Relaxed surfaces of SnY8Ta3O21 (C2)

Miller indices refer to the conventional cell with roughly a = 10.4 Å, b = 22.6 Å, c = 7.4 Å, beta = 90.2°. A slab's termination, or an adsorbate's site, needn't be the most stable one. Unless it was free, the lattice is the bulk crystal's, which may come from another functional.

A (11-1) slab (84 O, 4 Sn, 12 Ta and 32 Y atoms), relaxed in r2SCAN with the first 56 atoms held:
132
Lattice="12.4722 0 0 -4.3943 12.0446 0 0 0 28.235" pbc="T T F"
O 0.702 5.7 11.817
Sn 0.952 0.35 11.898
O 8.658 2.926 11.905
O 4.356 3.342 11.879
Ta -1.069 6.437 11.948
O 6.132 9.569 12.041
O 9.407 6.901 12.127
O 10.999 0.473 12.272
O 1.785 9.872 12.327
O 6.562 1.429 12.497
Y 1.962 3.943 12.466
Y -0.364 10.294 12.496
O -0.428 8.054 12.767
O -2.617 10.214 12.768
Ta 4.556 1.665 12.926
O 4.947 7.407 12.928
Y 2.67 7.801 13.015
O 7.48 4.837 13.301
Y 5.162 5.188 13.276
O 11.024 3.01 13.51
O 3.019 5.535 13.55
Y 2.834 11.384 13.512
O 2.873 2.052 13.677
O 7.537 8.133 13.746
Sn 7.629 2.786 13.803
O -1.317 5.816 13.807
Ta 5.836 8.956 13.918
O 4.942 0.057 14.026
O 3.865 9.462 14.092
O 5.51 2.982 14.2
Y 8.871 6.414 14.397
O 0.534 0.302 14.45
Y 10.891 0.802 14.493
O 8.529 1.009 14.518
O 1.014 3.897 14.511
O 6.36 10.592 14.725
Ta -0.956 4.205 14.912
O -0.473 9.928 14.963
Y -2.87 10.33 14.993
O 1.885 7.569 15.162
Y -0.419 7.67 15.156
O -2.554 8.068 15.342
Y 1.588 1.863 15.546
O 5.064 5.439 15.51
O 9.821 4.602 15.69
Y 2.28 5.385 15.835
O 5.514 8.334 15.788
O 2.198 10.899 15.775
Ta 0.31 11.49 15.9
O -0.741 2.54 15.975
O 7.486 2.971 15.954
O 2.819 0.035 16.075
O -0.055 5.56 16.132
O 7.699 6.356 16.316
Y 3.229 8.943 16.335
Y 5.266 3.263 16.457
O -1.439 7.563 7.655
O -1.189 10.504 7.944
O 0.41 4.667 8.616
Y -3.331 10.784 8.647
Y -1.614 5.59 8.666
O 1.136 8.448 8.744
Ta -0.781 8.83 8.843
O 3.913 2.584 8.851
O 8.973 4.825 8.928
O 1.803 0.645 9.088
Y 1.562 2.892 9.199
Y 4.114 0.15 9.288
O 6.29 0.016 9.456
O 4.861 5.724 9.748
O 4.815 9.919 9.724
Y 1.499 6.368 9.795
O -2.594 9.163 9.789
O 9.814 0.938 9.929
Ta 4.647 3.908 9.996
O -0.705 7.149 10.131
Y 2.279 9.939 10.145
O 6.458 3.433 10.176
O 7.582 10.845 10.188
O 2.633 4.422 10.313
O -0.044 10.179 10.315
Y 7.605 1.435 10.491
O 7.214 7.168 10.642
Y 5.21 7.841 10.601
O 2.931 7.771 10.808
Ta 5.711 11.275 10.787
Y 8.241 5.147 10.858
O 10.678 4.837 10.997
O 0.598 2.554 11.145
Y 10.773 2.6 11.371
O 3.974 0.565 11.505
Y 8.408 8.789 11.552
O 3.953 11.546 11.614
O 3.045 3.35 16.605
O 10.234 0.568 16.683
O 5.459 1.06 16.732
Y 7.891 0.503 16.75
Ta 5.685 6.67 17.066
O 3.695 6.865 17.12
O 8.817 9.876 17.054
Y 6.447 10.325 17.128
Sn 8.824 7.851 17.252
Y 8.575 4.4 17.392
O -0.339 8.095 17.39
O 4.366 10.496 17.505
O 0.12 10.812 17.686
Ta 11.426 1.642 17.75
O 0.866 1.944 17.822
O 6.358 4.83 17.819
O 6.91 8.145 17.897
O 1.59 5.242 18.221
O 9.734 6.343 18.151
Y -0.466 6.143 18.267
O 10.32 2.969 18.42
O 2.257 8.921 18.403
Y -2.618 11.491 18.461
O 7.52 11.93 18.51
O 7.282 0.372 18.821
O 4.9 2.921 18.796
Y 2.583 3.136 18.762
Y 5.112 0.568 19.032
O 5.149 6.574 19.036
Ta 0.162 9.219 19.022
Y 2.761 6.776 19.182
O 2.969 0.981 19.302
O -1.617 9.726 19.371
Ta 5.344 4.672 19.619
Sn 3.305 10.484 19.574
O 0.506 7.462 19.794
O 3.49 4.782 20.138
O 1.066 10.594 20.069
O 6.494 4.442 20.912

A (100) slab (84 O, 4 Sn, 12 Ta and 32 Y atoms), relaxed in r2SCAN with the first 54 atoms held:
132
Lattice="7.4195 0 0 0 22.6346 0 0 0 28.2481" pbc="T T F"
O 1.832 0.039 12.232
O 1.841 7.584 12.196
O 1.836 15.071 12.207
O 7.107 1.477 12.816
O 3.86 1.6 12.791
O 7.27 5.921 12.775
O 4.037 6.305 12.849
O 3.831 9.245 12.774
O 1.635 11.373 12.758
O 3.952 13.519 12.79
O 7.204 13.543 12.755
O 3.911 16.474 12.815
O 7.177 21.208 12.818
O 1.852 3.747 12.861
O 7.027 8.708 12.933
O 5.815 11.299 12.891
O 7.043 16.378 12.905
O 2.004 18.894 12.93
O 4.057 21.433 12.904
O 5.503 3.809 12.977
O 5.355 18.881 13.064
Y 1.77 1.769 13.933
Y 1.915 5.806 13.899
Y 1.739 9.305 13.913
Y 1.884 20.873 13.94
Y 1.867 13.367 13.968
Y 1.738 16.893 13.97
Y 5.496 2.05 14.28
Y 5.625 5.576 14.278
Y 5.479 9.556 14.308
Y 5.593 13.086 14.315
Y 5.448 17.123 14.349
Y 5.624 20.623 14.335
O 2.008 7.563 15.184
O 0.32 5.061 15.343
O 5.358 7.576 15.318
O 3.306 10.115 15.344
O 1.86 15.126 15.271
O 0.336 20.026 15.315
O 3.452 5.157 15.433
O 0.186 9.891 15.43
O 0.256 12.794 15.433
O 5.511 15.064 15.387
O 3.326 17.622 15.399
O 1.548 22.616 15.357
O 5.728 0.056 15.49
O 0.159 2.225 15.493
O 3.411 2.202 15.458
O 3.503 12.918 15.457
O 0.093 17.239 15.473
O 3.532 20.563 15.474
O 5.527 3.754 16.041
O 5.531 11.356 16.016
O 5.522 18.901 16.052
O 5.447 0.029 8
O 5.607 7.569 8.013
O 5.543 15.076 7.995
Y 5.514 1.681 9.219
Y 5.595 13.45 9.218
Y 5.593 16.729 9.241
Y 5.456 5.932 9.26
Y 5.748 9.182 9.267
Y 5.431 21.025 9.254
O 5.28 18.863 9.911
O 5.464 3.799 10.105
O 0.21 16.387 10.067
O 0.153 1.654 10.214
O 3.431 6.208 10.185
O 0.296 8.896 10.195
O 5.838 11.329 10.228
O 3.603 13.426 10.217
O 0.067 21.219 10.206
O 3.446 21.208 10.243
O 3.547 1.651 10.267
O 0.028 5.863 10.271
O 3.723 9.299 10.251
O 0.201 13.39 10.296
O 3.567 16.535 10.26
O 5.541 0.095 10.88
O 5.553 7.565 10.868
O 5.566 15.015 10.881
Ta 0.045 0.16 11.376
Ta 0.036 7.513 11.444
Ta 3.645 7.617 11.414
Ta 3.639 14.963 11.408
Ta 3.642 22.632 11.448
Ta 0.03 15.207 11.467
Y 3.771 3.48 11.597
Y 7.25 3.983 11.574
Y 3.897 11.152 11.561
Sn 7.319 11.848 11.632
Y 3.791 18.479 11.59
Sn 7.335 19.374 11.563
Sn 0.044 0.531 16.616
Y 3.572 7.162 16.658
Sn 0.028 8.056 16.685
Y 3.592 14.798 16.651
Y 0.113 15.3 16.674
Y 3.466 22.469 16.687
Ta 3.724 3.646 16.84
Ta 7.332 3.889 16.781
Ta 3.721 11.315 16.8
Ta 7.327 18.831 16.804
Ta 3.718 18.934 16.834
Ta 7.318 11.477 16.872
O 1.797 3.698 17.367
O 1.822 11.412 17.368
O 1.81 18.882 17.38
O 1.525 0.011 18.02
O 3.76 2.109 18.031
O 7.162 2.072 17.952
O 3.795 5.218 17.988
O 3.917 9.891 18.005
O 7.296 9.902 18.042
O 3.816 12.969 17.981
O 7.21 12.971 18.034
O 7.335 17.18 17.977
O 3.64 20.616 17.997
O 1.899 15.116 18.143
O 3.932 17.525 18.063
O 7.067 20.213 18.053
O 7.153 5.07 18.181
O 2.083 7.546 18.337
Y 1.768 2.133 19.03
Y 1.77 5.411 19.007
Y 1.932 9.708 18.994
Y 1.849 12.998 19.029
Y 1.907 17.249 18.988
Y 1.615 20.499 18.981
O 1.916 11.346 20.248
O 1.756 18.886 20.235
O 1.82 3.759 20.253

A (130) slab (84 O, 4 Sn, 12 Ta and 32 Y atoms), relaxed in r2SCAN with the first 56 atoms held:
132
Lattice="7.4195 0 0 -0.0566 19.3737 0 0 0 27.416" pbc="T T F"
O 3.873 10.229 11.491
O 7.005 10.246 11.621
O 6.97 16.653 11.739
Ta 3.672 1.912 11.828
Ta 7.382 1.929 11.804
Y 1.751 4.903 11.832
Y 5.477 5.348 11.806
Ta 7.363 8.404 11.78
Y 1.7 11.411 11.826
Ta 3.634 14.865 11.776
Y 1.682 17.797 11.827
Ta 3.653 8.305 11.918
Y 5.41 11.853 11.861
Ta 7.344 14.789 11.882
Y 5.422 18.264 11.854
O 3.306 0.058 12.005
O 3.288 12.997 12.069
O 1.813 2.512 12.242
O 1.785 15.398 12.221
O 0.129 19.371 12.238
O 1.798 8.916 12.274
O 0.14 6.436 12.373
O 3.392 6.393 12.371
O 0.055 12.833 12.423
O 4.038 2.332 13.642
O 3.98 15.181 13.641
O 7.158 2.131 13.774
O 7.166 8.467 13.835
O 3.915 8.482 13.875
O 7.213 14.897 13.909
O 1.822 11.434 14.02
O 1.952 17.812 13.984
O 1.529 5.014 14.114
O 5.709 5.166 14.132
O 5.474 11.492 14.138
O 5.302 17.928 14.051
Sn 7.363 6.426 14.529
Y 1.865 2.846 14.701
Y 1.829 9.35 14.686
Y 1.858 15.741 14.659
Sn 7.325 19.233 14.68
Y 7.344 12.706 14.777
Y 3.653 6.091 14.994
Y 5.605 3.02 15.135
Y 5.556 9.467 15.116
Y 3.634 12.458 15.121
Y 5.569 15.915 15.067
Y 3.615 18.861 15.197
O 1.597 7.202 15.597
O 1.986 0.87 15.718
O 5.777 7.268 15.736
O 1.795 13.697 15.724
O 5.446 13.827 15.742
O 5.336 0.971 15.807
O 3.513 3.91 15.85
O 3.465 10.295 15.921
O 0.182 6.22 7.739
O 7.362 19.098 7.659
O -0.024 12.857 7.82
O 1.82 9.546 7.923
O 1.895 2.973 7.971
O 4.295 8.299 7.978
O 1.459 15.986 7.985
O 3.734 19.058 7.993
O 5.682 2.945 8.241
O 5.787 16.016 8.277
Y 1.987 7.345 8.444
Y 1.902 0.811 8.479
Sn 0.215 10.763 8.453
Sn -0.03 17.296 8.548
Y 5.62 0.8 8.63
Y 0.142 4.148 8.64
Y 1.726 13.908 8.565
Y 5.988 7.274 8.727
Y 3.76 17.11 8.923
Y 3.755 3.805 9.043
Y 5.798 13.876 8.985
Y 3.644 10.117 9.07
O 5.407 5.438 9.594
O 1.821 11.674 9.606
O 5.042 11.956 9.634
O 1.981 5.243 9.667
O 1.588 18.033 9.669
O 5.769 18.202 9.723
O 3.519 14.681 9.755
O 3.534 1.747 9.854
O 0.328 1.567 9.982
O 0.349 7.975 10.003
O 0.315 14.367 10.098
O 3.067 8.115 10.173
O 3.811 16.799 11.3
O 7.103 3.843 11.429
O 3.887 3.868 11.379
O 5.508 7.813 11.463
O 5.506 14.266 11.488
O 5.536 1.354 11.583
O 0.254 10.266 16.006
O 0.345 3.62 16.143
O 3.506 16.602 16.12
O 0.153 16.546 16.225
O 3.642 6.132 17.163
O 3.585 12.458 17.29
O 5.541 9.691 17.416
O 5.581 3.332 17.46
O 7.059 12.283 17.742
O 3.731 18.79 17.711
Y 1.7 6.967 17.845
Ta -0.018 10.328 17.808
Y 1.785 0.676 17.906
Y 5.465 1.034 17.909
Ta 0.039 3.919 17.891
Ta 3.724 4.113 17.912
Y 5.38 7.245 17.932
Y 1.656 13.393 17.892
O 7.081 5.815 18.022
Ta 3.685 10.449 17.971
Y 5.299 13.524 18.029
Ta -0.023 16.827 18.021
Ta 3.56 16.777 17.964
O 7.095 18.778 18.125
O 5.43 16.63 18.301
O 3.406 2.186 18.364
O 1.846 4.539 18.384
O 3.331 8.589 18.395
O 1.764 10.954 18.405
O 3.33 14.937 18.442
O 0.224 8.561 18.453
O 0.205 2.133 18.609
O 0.074 14.972 18.554
O 1.794 17.265 18.637
O 4.597 5.065 19.191
O 4.708 11.388 19.199

A (111) slab (84 O, 4 Sn, 12 Ta and 32 Y atoms), relaxed in r2SCAN with the first 54 atoms held:
132
Lattice="12.4722 0 0 4.4168 12.0829 0 0 0 28.0352" pbc="T T F"
O 7.258 7.772 11.802
Y 11.668 10.427 11.752
O 7.447 4.307 11.91
O 14.903 6.996 11.937
O 12.127 1.425 12.033
O 3.111 3.989 12.12
Ta 10.232 0.839 12.211
O 8.388 0.193 12.347
Y 12.583 6.828 12.251
O 9.381 9.754 12.322
O 5.13 5.947 12.493
O 4.973 9.283 12.457
Y 13.299 3.271 12.557
O 9.951 6.835 12.583
Y 15.33 9.119 12.931
O 12.968 9.045 13.126
Sn 5.391 11.747 13.125
Ta 3.359 5.641 13.175
O 15.439 11.354 13.153
O 8.492 12.051 13.336
O 6.313 2.248 13.491
Y 4.009 2.229 13.591
O 13.835 5.355 13.582
Y 6.028 7.84 13.704
O 1.874 1.952 13.931
O 9.375 4.454 13.878
O 11.002 10.903 14.025
O 9.942 1.455 14.08
Y 7.098 4.274 14.239
Ta 8.996 10.429 14.15
O 3.699 7.259 14.256
O 7.312 9.607 14.343
O 11.965 3.484 14.382
Y 7.657 0.776 14.537
O 4 4.453 14.544
O 11.925 7.175 14.679
Y 9.705 6.615 14.84
O 7.46 6.455 14.866
Sn 12.068 9.306 15.024
Ta 10.264 3.117 15.139
O 9.949 8.873 15.117
O 15.463 9.536 15.312
Y 15.275 11.754 15.542
O 8.293 2.825 15.587
O 13.097 11.113 15.621
O 5.023 11.892 15.582
Y 12.911 5.378 15.658
O 3.955 1.866 15.827
O 5.453 8.349 15.929
O 8.795 11.037 16.031
Ta 3.483 7.885 16.13
Y 1.558 1.74 16.21
O 10.56 4.788 16.19
O 14.261 7.034 16.325
O 11.266 9.98 7.651
O 14.065 11.945 8.088
O 14.497 8.843 8.288
Y 11.841 11.775 8.582
Y 12.219 8.543 8.707
O 4.331 10.85 8.933
O 12.151 2.629 8.956
O 12.835 6.336 9.084
O 7.733 1.832 9.221
Y 9.817 2.053 9.165
Ta 14.911 10.524 9.151
O 10.095 4.306 9.312
Sn 12.036 4.571 9.358
O 2.952 5.026 9.629
Y 2.942 7.255 9.695
O 5.078 7.396 9.726
O 2.269 2.212 9.838
Y 0.486 0.758 9.864
O 12.937 10.338 9.907
O 5.459 3.825 9.958
O 8.197 9.452 10.043
O 8.655 6.443 10.168
Ta 3.614 3.428 10.307
O 10.639 0.191 10.392
Y 5.806 9.354 10.441
O 10.581 11.878 10.463
Y 6.434 5.862 10.629
O 11.072 8.332 10.671
O 15.362 9.375 10.698
O 6.31 11.53 10.887
Y 6.708 2.21 11.129
Ta 9.067 8.057 11.059
Y 8.516 11.614 11.088
O 4.453 1.827 11.355
O 9.629 2.491 11.396
O 12.046 4.793 11.396
Y 9.55 4.779 11.564
O 6.202 4.41 16.391
O 6.537 0.893 16.481
O 10.86 1.952 16.486
Y 6.321 10.283 16.595
Y 4.111 4.172 16.8
O 1.753 4.054 16.908
Y 6.894 6.681 16.973
O 11.879 9.215 17.062
Ta 4.774 0.515 17.196
O 9.521 7.022 17.172
O 4.467 6.403 17.295
Y 9.552 9.25 17.337
Y 7.357 2.873 17.599
O 2.837 0.26 17.68
O 7.506 8.749 17.651
O 14.93 11.55 17.709
O 15.559 8.594 17.918
Y 12.628 11.392 17.897
Ta 10.142 5.292 17.974
O 8.242 4.972 18.144
O 12.004 6.043 18.085
O 12.988 1.718 18.227
Y 13.35 7.98 18.231
O 5.117 2.237 18.329
O 10.033 11.294 18.324
O 5.028 10.535 18.388
O 8.576 1.353 18.525
Y 10.799 1.533 18.68
O 10.62 3.787 18.938
Sn 13.507 4.537 19.042
Ta 15.727 10.309 19.23
O 3.785 4.532 19.269
O 13.703 9.927 19.266
Y 1.414 0.327 19.442
Y 3.816 6.942 19.398
O 14.293 6.482 19.473
Ta 4.265 2.833 19.992
O 16.098 11.976 20.111
O 2.887 1.673 20.444
O 3.776 8.908 20.374
O 5.473 3.048 21.236

A (20-1) slab (126 O, 6 Sn, 18 Ta and 48 Y atoms), relaxed in r2SCAN with the first 87 atoms held:
198
Lattice="14.5026 0 0 3.1607 14.154 0 0 0 29.2152" pbc="T T F"
O 11.038 4.352 11.938
Ta 9.732 0.057 12.033
Y 12.69 2.427 12.033
Ta 15.484 4.666 12.033
Y 4.197 7.243 12.033
Ta 6.919 9.424 12.033
Y 10.158 12.019 12.033
O 14.209 0.395 12.127
O 2.509 8.877 12.188
O 8.455 13.55 12.345
O 2.362 1.225 12.794
O 14.038 10.585 12.826
O 10.293 1.733 12.932
O 8.003 5.749 12.936
O 15.858 6.324 12.931
O 13.695 4.321 12.989
O 10.306 7.518 12.975
O 5.138 9.127 12.986
O 7.183 11.056 12.964
O 16.279 12.323 13.042
O 11.159 14.023 12.976
O 4.604 2.884 13.064
Y 9.242 3.736 13.228
Y 15.1 8.436 13.179
Y 6.499 13.206 13.226
Y 6.154 1.135 13.34
Y 12.058 5.868 13.288
Y 3.414 10.56 13.255
O 1.714 3.832 13.667
O 7.593 8.56 13.702
O 13.533 13.305 13.679
O 7.353 2.93 14.15
O 4.414 12.5 14.109
O 13.161 1.584 14.245
Ta 2.976 2.385 14.177
Y 5.759 4.615 14.177
O 4.462 6.538 14.204
Ta 8.789 7.043 14.177
O 13.299 7.484 14.182
Sn 11.554 9.259 14.177
O 10.203 11.348 14.172
Ta 14.654 11.743 14.177
Sn 17.296 13.86 14.177
O 4.113 0.838 14.687
O 10.009 5.545 14.652
O 15.935 10.308 14.675
Y 2.449 5.758 15.014
Y 11.05 1.031 15.099
Y 14.305 3.464 15.128
Y 5.66 8.206 15.126
Y 8.354 10.489 15.066
Y 11.524 12.899 15.175
O 3.818 3.864 15.29
O 15.575 13.201 15.312
O 10.028 3.025 15.368
O 12.356 4.601 15.39
O 7.355 6.558 15.418
O 16.118 7.835 15.378
O 9.584 8.419 15.379
O 3.934 9.668 15.422
O 7.201 12.425 15.365
O 9.628 14.099 15.423
O 13.39 11.394 15.528
O 1.71 2.038 15.56
O 15.067 5.299 16.009
O 9.21 0.514 16.166
O 3.483 13.781 16.227
Y 7.983 2.518 16.321
Ta 10.706 4.699 16.321
Y 13.944 7.295 16.321
Ta 2.177 9.486 16.321
Y 5.134 11.856 16.321
Ta 7.928 14.095 16.321
O 6.654 9.824 16.416
O 6.295 4.152 16.477
O 12.241 8.825 16.633
O 3.321 5.86 17.114
O 9.309 10.654 17.083
O 11.789 1.024 17.225
O 5.142 1.599 17.219
O 2.737 11.162 17.22
O 14.092 2.793 17.263
O 8.924 4.402 17.274
O 10.969 6.331 17.253
O 5.562 7.598 17.33
O 14.946 9.298 17.264
O 6.14 13.75 17.277
O 1.155 4.415 8.097
O 7.201 9.089 8.185
O 12.977 13.751 8.154
O 7.125 1.265 8.5
O 6.302 12.162 8.61
O 12.777 5.946 8.716
O 9.34 3.101 8.814
O 3.933 10.395 8.846
O 15.265 7.707 8.852
Y 10.616 1.241 9.061
Y 13.87 4.133 9.059
Y 2.042 5.958 9.142
Y 5.375 8.735 9.07
Y 11.157 13.484 9.078
Y 7.944 10.754 9.151
O 12.329 8.8 9.44
O 6.366 4.067 9.51
O 3.616 13.458 9.497
Ta 4.78 11.924 9.715
Ta 7.519 2.558 9.761
O 11.935 3.051 9.784
Ta 13.505 7.344 9.778
O 3.578 7.506 9.824
O 9.813 11.855 9.767
Y 16.466 9.339 10.034
Sn 10.301 4.395 10.081
O 9.5 6.201 10.051
O 15.268 11.154 10.095
Sn 7.633 14.088 10.071
O 3.426 1.697 10.161
O 8.888 1.02 10.496
O 14.728 5.668 10.509
O 6.085 10.386 10.504
Y 1.414 1.007 10.823
Y 13.225 10.487 10.76
Y 4.601 3.435 10.926
Y 7.295 5.741 10.85
Y 10.564 8.192 10.861
Y 16.382 12.842 10.878
O 11.46 0.269 10.974
O 14.692 2.986 10.953
O 2.629 4.63 11.017
O 6.23 7.748 10.986
O 8.549 9.357 11.031
O 12.314 12.598 11.049
O 5.838 13.215 11.04
O 8.526 3.778 11.122
O 14.487 8.608 11.089
O 6.358 1.934 11.159
O 3.589 11.404 11.242
O 12.385 6.883 11.31
O 11.305 10.024 11.847
O 5.411 5.266 11.929
O 11.554 12.279 17.322
Y 10.251 8.586 17.446
Y 1.235 1.203 17.479
Y 4.314 3.717 17.514
Y 7.137 5.859 17.538
Y 16.126 13.211 17.489
Y 13.079 10.639 17.659
O 11.405 3.775 17.926
O 2.964 8.594 17.873
O 8.674 13.219 17.927
Sn 15.175 4.587 18.265
O 14.076 6.47 18.346
Sn 6.478 9.131 18.301
Y 12.62 14.108 18.294
O 8.184 1.781 18.357
O 5.635 10.997 18.414
O 2.608 2.517 18.513
Ta 3.92 6.982 18.59
Ta 9.927 11.779 18.6
O 14.218 12.481 18.61
Ta 12.508 2.276 18.658
O 8.145 8.036 18.664
O 13.864 0.724 19.016
O 5.209 5.482 18.983
O 11.126 10.211 19.067
Y 6.265 1.081 19.338
Y 12.153 5.688 19.278
Y 3.586 10.48 19.308
O 10.919 7.653 19.372
O 16.857 12.368 19.4
Y 6.811 12.698 19.387
Y 9.31 3.475 19.47
O 10.752 13.351 19.52
O 13.317 3.749 19.612
Y 15.169 8.177 19.587
O 4.981 8.551 19.591
O 10.957 1.817 19.652
O 4.982 3.025 19.728
O 8.494 11.337 19.741
O 7.743 5.418 19.765
O 2.497 6.826 19.762
O 13.54 10.027 20.045
O 4.323 0.391 20.281
O 10.342 5.231 20.413
O 16.279 9.885 20.37
O 4.699 12.518 20.41
Y 3.084 2.065 20.504
Ta 6.227 4.345 20.472
Y 9.2 6.996 20.524
Ta 11.921 8.871 20.456
Y 15.142 11.684 20.514
O 7.447 2.877 20.635
O 13.189 7.478 20.644
Ta 3.258 13.743 20.593
O 1.21 1.068 21
O 10.66 8.666 21.748
O 16.445 13.236 21.772
O 5.697 4.852 22.06
